Relaxed structures: I4/mmm Ca4P2O(001) on P3221 SiO2(10-11)

5 cells of Ca4P2O(001) on 3 of SiO2(10-11), with [120] along [1-10-1]; the film is strained by +3.1% and −3.5% in the plane and +0.3% along its normal. The learned potential PET-MAD placed the film on the substrate, for up to three pairs of terminations. DFT then relaxed up to 6 Å on each side of the interface, with the rest of the substrate held and the rest of the film rigid, and the same atoms of each slab alone.

The interface (60 Ca, 123 O, 30 P and 54 Si atoms), relaxed in r2SCAN+rVV10:
267
Lattice="-7.311 -6.8404 0 7.311 -6.8404 0 0 0 53.76" pbc="T T F"
O -4.094 -6.699 6.687
O 0.78 -6.699 6.687
O 5.654 -6.699 6.687
O -1.694 -8.196 6.834
O 3.18 -8.196 6.834
O 0.743 -1.355 6.834
Si -2.732 -6.988 7.297
Si 2.142 -6.988 7.297
Si 7.016 -6.988 7.297
O -3.172 -10.365 7.419
O 1.702 -10.365 7.419
O -0.735 -3.524 7.419
Si -1.994 -9.377 7.877
Si 2.88 -9.377 7.877
Si 0.443 -2.537 7.877
O 0.51 -12.634 8.031
O -1.927 -5.794 8.031
O 2.947 -5.794 8.031
Si 0.67 -11.102 8.425
O -0.741 -10.239 8.441
Si -1.767 -4.262 8.425
Si 3.107 -4.262 8.425
O -3.178 -3.399 8.441
O 1.696 -3.399 8.441
O -2.891 -8.199 8.876
O 1.983 -8.199 8.876
O -0.454 -1.358 8.876
O 1.455 -11.072 9.874
O -0.982 -4.232 9.874
O 3.892 -4.232 9.874
O -3.898 -6.143 10.245
O 0.976 -6.143 10.245
O 5.85 -6.143 10.245
Si -3.702 -7.757 10.266
Si 1.172 -7.757 10.266
Si 6.046 -7.757 10.266
O -5.158 -8.42 10.467
O -0.284 -8.42 10.467
O 4.59 -8.42 10.467
Si -4.792 -4.936 10.884
Si 0.082 -4.936 10.884
Si 4.956 -4.936 10.884
O -2.744 -8.309 11.442
O 2.13 -8.309 11.442
O -0.307 -1.468 11.442
O -1.33 -10.636 11.463
O -3.767 -3.795 11.463
O 1.107 -3.795 11.463
Si -1.305 -9.024 11.589
Si 3.569 -9.024 11.589
Si 1.132 -2.183 11.589
O -5.636 -5.576 12.099
O -0.762 -5.576 12.099
O 4.112 -5.576 12.099
O -0.762 -8.64 13.058
O 4.112 -8.64 13.058
O 1.675 -1.8 13.058
Si 1.132 -12.033 13.568
Si -1.305 -5.192 13.568
Si 3.569 -5.192 13.568
O 1.107 -10.421 13.694
O -1.33 -3.581 13.694
O 3.544 -3.581 13.694
O -0.345 -12.648 13.763
O -2.782 -5.807 13.763
O 2.092 -5.807 13.763
Si -4.701 -9.226 14.239
Si 0.173 -9.226 14.239
Si -2.264 -2.385 14.239
O -5.219 -5.804 14.716
O -0.345 -5.804 14.716
O 4.529 -5.804 14.716
O -3.767 -8.031 14.784
O 1.107 -8.031 14.784
O 5.981 -8.031 14.784
Si -3.742 -6.419 14.911
Si 1.132 -6.419 14.911
Si 6.006 -6.419 14.911
O -0.762 -9.812 15.421
O 4.112 -9.812 15.421
O 1.675 -2.971 15.421
O -0.762 -12.876 16.379
O -3.199 -6.035 16.379
O 1.675 -6.035 16.379
Si -1.305 -9.428 16.889
Si 3.569 -9.428 16.889
Si 1.132 -2.588 16.889
O -6.204 -7.816 17.016
O -1.33 -7.816 17.016
O 3.544 -7.816 17.016
O -2.782 -10.043 17.084
O 2.092 -10.043 17.084
O -0.345 -3.202 17.084
Si 0.173 -13.462 17.561
Si -2.264 -6.621 17.561
Si 2.61 -6.621 17.561
O -0.345 -10.04 18.038
O -2.782 -3.2 18.038
O 2.092 -3.2 18.038
O 1.107 -12.267 18.106
O -1.33 -5.426 18.106
O 3.544 -5.426 18.106
Si 1.132 -10.655 18.233
Si -1.305 -3.814 18.233
Si 3.569 -3.814 18.233
O -3.199 -7.207 18.742
O 1.675 -7.207 18.742
O 6.549 -7.207 18.742
O -3.199 -10.271 19.701
O 1.675 -10.271 19.701
O -0.762 -3.431 19.701
O -5.252 -7.589 20.243
O -0.413 -7.349 20.236
Si -3.807 -6.894 20.199
Si 1.104 -6.811 20.173
Si 6.001 -6.847 20.237
O 1.189 -5.197 20.257
O -1.443 -12.087 20.475
O 4.538 -7.494 20.484
O -3.976 -5.319 20.502
Si 0.238 -4.03 20.829
Si -2.282 -10.783 20.932
Si 2.481 -10.879 20.965
O -1.231 -9.622 21.339
O -2.819 -7.522 21.312
O 2.015 -7.511 21.308
O -0.283 -0.604 21.327
O 3.529 -9.737 21.382
Si -1.288 -8.003 21.425
Si 3.487 -8.132 21.535
O 1.141 -2.859 21.452
Si 1.185 -1.246 21.509
O -0.596 -4.707 22.033
O 1.498 -11.206 22.236
O 4.083 -4.214 22.227
O -0.638 -7.495 22.789
O -5.388 -7.632 22.852
O 3.836 -7.878 23.086
O -1.219 -2.53 23.32
Si -1.018 -4.129 23.468
Si 1.261 -10.847 23.802
Si 3.763 -3.996 23.794
O -2.336 -4.933 23.889
O 0.751 -9.331 24.022
Si 5.157 -8.198 23.983
O 5.97 -6.804 23.953
O -3.872 -9.292 24.242
Si -0.157 -7.976 24.244
O 2.565 -4.968 24.23
Si -4.877 -7.952 24.37
O 0.343 -11.894 24.625
O 2.674 -10.831 24.623
O -2.214 -11.274 24.677
O 0.082 -4.364 24.662
O 0.991 -6.922 24.785
O -4.125 -6.535 24.835
Si -1.13 -12.515 25.088
Si -3.419 -5.053 25.08
O -1.379 -8.062 25.231
Si 1.319 -5.351 25.219
O 1.188 -1.281 25.336
O 4.764 -8.672 25.436
Ca 2.562 -8.748 25.913
Ca -2.246 -9.777 26.428
Ca -0.357 -2.469 26.367
Ca -5.65 -6.091 26.701
Ca -1.178 -6.857 27.136
P -2.896 -4.459 27.139
P 6.135 -6.337 27.195
P 1.498 -5.223 27.364
P 0.343 -9.42 27.618
P -3.969 -8.11 27.765
Ca 3.888 -6.015 29.159
Ca 2.451 -10.161 29.357
Ca -0.454 -11.471 29.515
Ca 2.479 -3.283 29.477
Ca 1.031 -7.47 29.602
Ca -6.233 -7.445 29.63
O -1.168 -6.72 29.593
Ca -3.408 -6.086 29.604
Ca -0.429 -4.67 29.583
O 0.174 -2.59 29.603
Ca -1.924 -8.821 29.682
O 3.235 -8.078 29.706
O -5.592 -5.368 29.692
Ca -1.952 -1.879 29.696
O -2.685 -10.892 29.77
P 0.264 -9.465 31.555
P -4.123 -8.097 31.555
P 6.113 -6.729 31.555
P 1.726 -5.361 31.555
P -2.66 -3.993 31.555
Ca -2.662 -10.834 32.113
Ca 3.187 -8.098 32.113
Ca -1.199 -6.729 32.113
Ca -5.586 -5.361 32.113
Ca 0.263 -2.625 32.113
Ca 0.262 -9.465 34.422
Ca -4.124 -8.097 34.422
Ca 6.111 -6.729 34.422
Ca 1.724 -5.361 34.422
Ca -2.662 -3.993 34.422
P -2.662 -10.834 34.981
P 3.187 -8.098 34.981
P -1.2 -6.73 34.981
P -5.587 -5.362 34.981
P 0.262 -2.626 34.981
Ca -0.469 -11.517 37.031
Ca 2.455 -10.149 37.033
O 0.262 -9.465 37.031
Ca -1.931 -8.781 37.033
O -4.125 -8.097 37.031
Ca -6.318 -7.413 37.033
Ca 0.993 -7.413 37.031
O 6.111 -6.729 37.031
Ca -3.394 -6.045 37.031
Ca 3.918 -6.045 37.033
O 1.724 -5.361 37.031
Ca -0.469 -4.677 37.033
O -2.663 -3.993 37.031
Ca 2.455 -3.309 37.031
Ca -1.931 -1.941 37.031
P -2.66 -10.833 39.084
P 3.189 -8.097 39.084
P -1.198 -6.729 39.084
P -5.585 -5.361 39.084
P 0.264 -2.624 39.084
Ca 0.263 -9.466 39.642
Ca -4.124 -8.098 39.642
Ca 6.112 -6.729 39.642
Ca 1.725 -5.361 39.642
Ca -2.662 -3.993 39.642
Ca -2.662 -10.834 41.95
Ca 3.187 -8.097 41.95
Ca -1.2 -6.729 41.95
Ca -5.587 -5.361 41.95
Ca 0.262 -2.625 41.95
P 0.262 -9.466 42.51
P -4.124 -8.098 42.51
P 6.111 -6.73 42.51
P 1.725 -5.362 42.51
P -2.662 -3.994 42.51
Ca -0.47 -11.518 44.594
O -2.664 -10.834 44.631
Ca 2.454 -10.151 44.563
Ca -1.933 -8.783 44.563
O 3.185 -8.098 44.631
Ca -6.319 -7.415 44.563
Ca 0.992 -7.414 44.594
O -1.202 -6.73 44.631
Ca -3.395 -6.046 44.594
Ca 3.916 -6.047 44.563
O -5.588 -5.362 44.631
Ca -0.47 -4.679 44.563
Ca 2.454 -3.31 44.594
O 0.26 -2.626 44.631
Ca -1.933 -1.942 44.594
P 0.26 -9.467 46.646
P -4.127 -8.099 46.646
P 6.109 -6.731 46.646
P 1.722 -5.363 46.646
P -2.664 -3.994 46.646
Ca -2.665 -10.828 47.093
Ca 3.184 -8.091 47.093
Ca -1.203 -6.723 47.093
Ca -5.589 -5.355 47.093
Ca 0.26 -2.619 47.093

The strained slab of I4/mmm Ca4P2O(001) alone (60 Ca, 15 O and 30 P atoms), relaxed in r2SCAN+rVV10:
105
Lattice="-7.311 -6.8404 0 7.311 -6.8404 0 0 0 33.6" pbc="T T F"
Ca -2.685 -10.82 6.763
Ca 3.174 -8.083 6.761
Ca -1.24 -6.719 6.761
Ca -5.62 -5.349 6.762
Ca 0.242 -2.613 6.762
P 0.234 -9.456 7.205
P -4.147 -8.084 7.205
P 6.089 -6.717 7.205
P 1.705 -5.346 7.204
P -2.685 -3.981 7.204
Ca -0.494 -11.507 9.247
O -2.686 -10.822 9.204
O 3.164 -8.085 9.192
Ca 0.969 -7.401 9.236
O -1.224 -6.717 9.195
Ca -3.417 -6.031 9.245
O -5.611 -5.349 9.2
Ca 2.433 -3.296 9.245
O 0.24 -2.613 9.199
Ca -1.954 -1.93 9.244
Ca 2.43 -10.137 9.272
Ca -1.953 -8.77 9.277
Ca -6.341 -7.401 9.277
Ca 3.892 -6.032 9.276
Ca -0.49 -4.666 9.272
P 0.24 -9.453 11.325
P -4.147 -8.085 11.325
P 6.089 -6.717 11.325
P 1.702 -5.349 11.325
P -2.684 -3.981 11.325
Ca -2.686 -10.822 11.884
Ca 3.163 -8.086 11.884
Ca -1.224 -6.718 11.884
Ca -5.61 -5.349 11.884
Ca 0.238 -2.613 11.884
Ca 0.238 -9.454 14.192
Ca -4.149 -8.085 14.192
Ca 6.087 -6.717 14.192
Ca 1.7 -5.349 14.192
Ca -2.686 -3.981 14.192
P -2.686 -10.822 14.752
P 3.163 -8.086 14.752
P -1.224 -6.718 14.752
P -5.611 -5.35 14.752
P 0.238 -2.614 14.752
Ca -0.493 -11.505 16.802
Ca 2.431 -10.137 16.804
O 0.238 -9.453 16.802
Ca -1.955 -8.769 16.804
O -4.149 -8.085 16.802
Ca -6.342 -7.401 16.804
Ca 0.969 -7.401 16.802
O 6.087 -6.717 16.802
Ca -3.418 -6.033 16.802
Ca 3.894 -6.033 16.804
O 1.7 -5.349 16.802
Ca -0.493 -4.665 16.804
O -2.687 -3.981 16.802
Ca 2.431 -3.297 16.802
Ca -1.956 -1.929 16.802
P -2.685 -10.821 18.854
P 3.164 -8.085 18.854
P -1.222 -6.717 18.854
P -5.609 -5.349 18.854
P 0.24 -2.613 18.854
Ca 0.238 -9.454 19.412
Ca -4.148 -8.086 19.412
Ca 6.087 -6.718 19.412
Ca 1.701 -5.349 19.412
Ca -2.686 -3.981 19.412
Ca -2.686 -10.822 21.721
Ca 3.162 -8.085 21.721
Ca -1.224 -6.717 21.721
Ca -5.611 -5.349 21.721
Ca 0.238 -2.613 21.721
P 0.238 -9.454 22.28
P -4.149 -8.086 22.28
P 6.087 -6.718 22.28
P 1.7 -5.35 22.28
P -2.686 -3.982 22.28
Ca 2.43 -10.139 24.333
Ca -1.957 -8.771 24.333
Ca -6.343 -7.403 24.333
Ca 3.892 -6.035 24.333
Ca -0.495 -4.667 24.333
Ca -0.495 -11.507 24.364
O -2.688 -10.822 24.401
O 3.161 -8.086 24.401
Ca 0.967 -7.402 24.364
O -1.226 -6.718 24.401
Ca -3.419 -6.034 24.364
O -5.612 -5.35 24.401
Ca 2.43 -3.298 24.364
O 0.236 -2.614 24.401
Ca -1.957 -1.93 24.364
P 0.236 -9.455 26.416
P -4.151 -8.087 26.416
P 6.085 -6.719 26.416
P 1.698 -5.351 26.416
P -2.689 -3.983 26.416
Ca -2.689 -10.816 26.864
Ca 3.16 -8.079 26.864
Ca -1.227 -6.711 26.864
Ca -5.613 -5.343 26.864
Ca 0.236 -2.607 26.864

The interface (60 Ca, 123 O, 30 P and 54 Si atoms), relaxed in r2SCAN+rVV10:
267
Lattice="-7.311 -6.8404 0 7.311 -6.8404 0 0 0 57.6" pbc="T T F"
O -0.618 -11.086 7.289
O -3.055 -4.245 7.289
O 1.819 -4.245 7.289
Si -1.241 -10.576 8.582
Si -3.678 -3.736 8.582
Si 1.196 -3.736 8.582
O -1.223 -8.845 8.781
O 3.651 -8.845 8.781
O 1.214 -2.004 8.781
O -2.802 -10.886 8.969
O 2.072 -10.886 8.969
O -0.365 -4.046 8.969
Si -1.845 -7.809 9.744
Si 3.029 -7.809 9.744
Si 0.592 -0.969 9.744
O -6.16 -6.359 9.84
O -1.286 -6.359 9.84
O 3.588 -6.359 9.84
Si 1.095 -11.535 10.031
O -0.416 -11.012 9.977
Si -1.342 -4.695 10.031
Si 3.532 -4.695 10.031
O -2.853 -4.172 9.977
O 2.021 -4.172 9.977
O -3.141 -8.167 10.586
O 1.733 -8.167 10.586
O -0.704 -1.326 10.586
O 1.631 -11.27 11.538
O -0.806 -4.429 11.538
O 4.068 -4.429 11.538
Si -3.751 -7.775 12.06
Si 1.123 -7.775 12.06
Si 5.997 -7.775 12.06
O -5.261 -8.377 12.156
O -0.387 -8.377 12.156
O 4.487 -8.377 12.156
O -3.767 -6.181 12.164
O 1.107 -6.181 12.164
O 5.981 -6.181 12.164
Si -4.716 -4.979 12.69
Si 0.158 -4.979 12.69
Si 5.032 -4.979 12.69
O -1.33 -10.636 13.235
O -2.799 -8.429 13.176
O 2.075 -8.429 13.176
O -3.767 -3.795 13.235
O 1.107 -3.795 13.235
O -0.362 -1.588 13.176
Si -1.305 -9.024 13.362
Si 3.569 -9.024 13.362
Si 1.132 -2.183 13.362
O -5.636 -5.576 13.871
O -0.762 -5.576 13.871
O 4.112 -5.576 13.871
O -0.762 -8.64 14.83
O 4.112 -8.64 14.83
O 1.675 -1.8 14.83
Si 1.132 -12.033 15.34
Si -1.305 -5.192 15.34
Si 3.569 -5.192 15.34
O -0.345 -12.648 15.535
O 1.107 -10.421 15.466
O -2.782 -5.807 15.535
O 2.092 -5.807 15.535
O -1.33 -3.581 15.466
O 3.544 -3.581 15.466
Si -4.701 -9.226 16.011
Si 0.173 -9.226 16.011
Si -2.264 -2.385 16.011
O -5.219 -5.804 16.488
O -0.345 -5.804 16.488
O 4.529 -5.804 16.488
O -3.767 -8.031 16.556
O 1.107 -8.031 16.556
O 5.981 -8.031 16.556
Si -3.742 -6.419 16.683
Si 1.132 -6.419 16.683
Si 6.006 -6.419 16.683
O -0.762 -9.812 17.193
O 4.112 -9.812 17.193
O 1.675 -2.971 17.193
O -0.762 -12.876 18.151
O -3.199 -6.035 18.151
O 1.675 -6.035 18.151
Si -1.305 -9.428 18.661
Si 3.569 -9.428 18.661
Si 1.132 -2.588 18.661
O -6.204 -7.816 18.788
O -1.33 -7.816 18.788
O 3.544 -7.816 18.788
O -2.782 -10.043 18.856
O 2.092 -10.043 18.856
O -0.345 -3.202 18.856
Si 0.173 -13.462 19.333
Si -2.264 -6.621 19.333
Si 2.61 -6.621 19.333
O -0.345 -10.04 19.81
O -2.782 -3.2 19.81
O 2.092 -3.2 19.81
O 1.107 -12.267 19.878
O -1.33 -5.426 19.878
O 3.544 -5.426 19.878
Si 1.132 -10.655 20.005
Si -1.305 -3.814 20.005
Si 3.569 -3.814 20.005
O -3.199 -7.207 20.515
O 1.675 -7.207 20.515
O 6.549 -7.207 20.515
O -3.199 -10.271 21.473
O 1.675 -10.271 21.473
O -0.762 -3.431 21.473
Si 5.943 -6.753 21.93
O -5.344 -7.337 22.016
O 4.467 -7.342 22.027
Si -3.811 -6.795 21.95
Si 1.108 -6.785 21.972
O 1.165 -5.173 22.022
O -1.265 -12.006 22.089
O -3.74 -5.208 22.131
O -0.425 -7.289 22.22
Si -2.227 -10.812 22.649
Si 0.211 -4.023 22.619
Si 2.644 -10.804 22.655
O 3.631 -9.59 23.027
O 1.133 -2.763 23.045
O -1.3 -9.578 23.084
O 2.073 -7.41 23.108
Si 3.557 -8.001 23.214
Si 1.13 -1.187 23.223
O -2.972 -7.505 23.312
O -0.479 -0.584 23.288
Si -1.221 -8.015 23.44
O 1.729 -11.301 23.847
O -0.668 -4.603 23.814
O 4.175 -4.58 23.814
O -5.413 -7.616 24.565
O 4.356 -7.596 24.566
O -0.787 -7.654 24.896
Si -3.846 -7.804 24.96
Si 5.881 -7.783 25.004
O -0.898 -2.412 25.16
Si 1.247 -10.793 25.341
O -3.495 -9.317 25.268
Si 3.659 -4.12 25.301
Si -1.167 -4.041 25.267
O -0.292 -11.285 25.428
O 1.302 -9.189 25.428
O -2.739 -4.309 25.366
O 2.141 -4.573 25.469
O -3.403 -6.717 25.973
O 6.341 -6.784 26.109
Si 0.195 -8.194 26.32
O 2.189 -11.591 26.365
O 4.633 -4.763 26.392
O -0.265 -4.628 26.423
O 1.188 -6.845 26.473
Si -1.115 -12.033 26.622
Si -3.554 -5.151 26.552
Si 1.229 -5.237 26.713
O -2.921 -4.961 27.932
O -0.605 -11.806 28.073
O 1.833 -4.836 28.107
Ca -1.001 -9.761 29.199
Ca 2.458 -6.652 29.417
Ca 1.353 -3.39 29.913
Ca 0.018 -13.054 29.964
Ca -2.919 -4.762 30.04
P 1.39 -10.289 30.613
P -4.593 -7.499 30.585
P 4.32 -4.752 30.632
P -1.38 -2.054 30.573
P -0.018 -6.07 30.691
Ca 3.586 -9.519 32.48
Ca -2.244 -6.866 32.489
Ca -0.818 -10.906 32.635
Ca -3.698 -9.537 32.611
Ca 0.672 -8.193 32.615
Ca 5.044 -6.837 32.611
Ca 2.161 -5.457 32.694
Ca -5.183 -5.448 32.672
O -2.978 -4.77 32.66
Ca -0.776 -4.082 32.694
Ca 0.673 -1.352 32.655
O -0.078 -12.97 32.763
O 1.425 -3.4 32.828
O 2.864 -7.514 32.935
O -1.518 -8.863 32.962
P 1.405 -10.239 34.692
P -4.444 -7.503 34.692
P -0.057 -6.135 34.692
P 4.329 -4.767 34.692
P -1.52 -2.031 34.692
Ca -0.056 -12.976 35.251
Ca -1.518 -8.872 35.251
Ca 2.868 -7.504 35.251
Ca -2.98 -4.768 35.251
Ca 1.406 -3.4 35.251
Ca 1.407 -10.24 37.559
Ca -4.442 -7.504 37.559
Ca -0.055 -6.136 37.559
Ca 4.331 -4.768 37.559
Ca -1.518 -2.031 37.559
P -0.055 -12.977 38.118
P -1.518 -8.872 38.118
P 2.869 -7.504 38.118
P -2.98 -4.768 38.118
P 1.407 -3.4 38.118
Ca -0.787 -10.924 40.171
O 1.407 -10.239 40.169
Ca -3.711 -9.556 40.169
Ca 3.6 -9.556 40.171
Ca 0.676 -8.188 40.169
O -4.442 -7.503 40.169
Ca -2.249 -6.819 40.171
Ca 5.063 -6.819 40.169
O -0.055 -6.135 40.169
Ca -5.173 -5.451 40.169
Ca 2.138 -5.451 40.171
O 4.332 -4.767 40.169
Ca -0.786 -4.083 40.169
O -1.517 -2.031 40.169
Ca 0.676 -1.347 40.171
P -0.057 -12.976 42.221
P -1.519 -8.871 42.221
P 2.867 -7.503 42.221
P -2.982 -4.767 42.221
P 1.405 -3.399 42.221
Ca 1.406 -10.24 42.779
Ca -4.443 -7.504 42.779
Ca -0.056 -6.136 42.779
Ca 4.331 -4.768 42.779
Ca -1.518 -2.032 42.779
Ca -0.055 -12.976 45.088
Ca -1.518 -8.872 45.088
Ca 2.869 -7.504 45.088
Ca -2.98 -4.768 45.088
Ca 1.407 -3.4 45.088
P 1.407 -10.241 45.647
P -4.442 -7.504 45.647
P -0.056 -6.136 45.647
P 4.331 -4.768 45.647
P -1.518 -2.032 45.647
Ca -0.785 -10.925 47.7
Ca -3.709 -9.557 47.731
Ca 3.602 -9.557 47.7
Ca 0.677 -8.189 47.731
Ca -2.247 -6.821 47.7
Ca 5.064 -6.821 47.731
Ca -5.172 -5.453 47.731
Ca 2.139 -5.453 47.7
Ca -0.785 -4.085 47.731
Ca 0.677 -1.349 47.7
O -0.054 -12.977 47.768
O -1.516 -8.873 47.768
O 2.871 -7.505 47.768
O -2.978 -4.769 47.768
O 1.409 -3.401 47.768
P 1.409 -10.241 49.783
P -4.44 -7.505 49.783
P -0.053 -6.137 49.783
P 4.333 -4.769 49.783
P -1.516 -2.033 49.783
Ca -0.053 -12.97 50.231
Ca -1.515 -8.866 50.231
Ca 2.871 -7.498 50.231
Ca -2.977 -4.762 50.231
Ca 1.409 -3.393 50.231
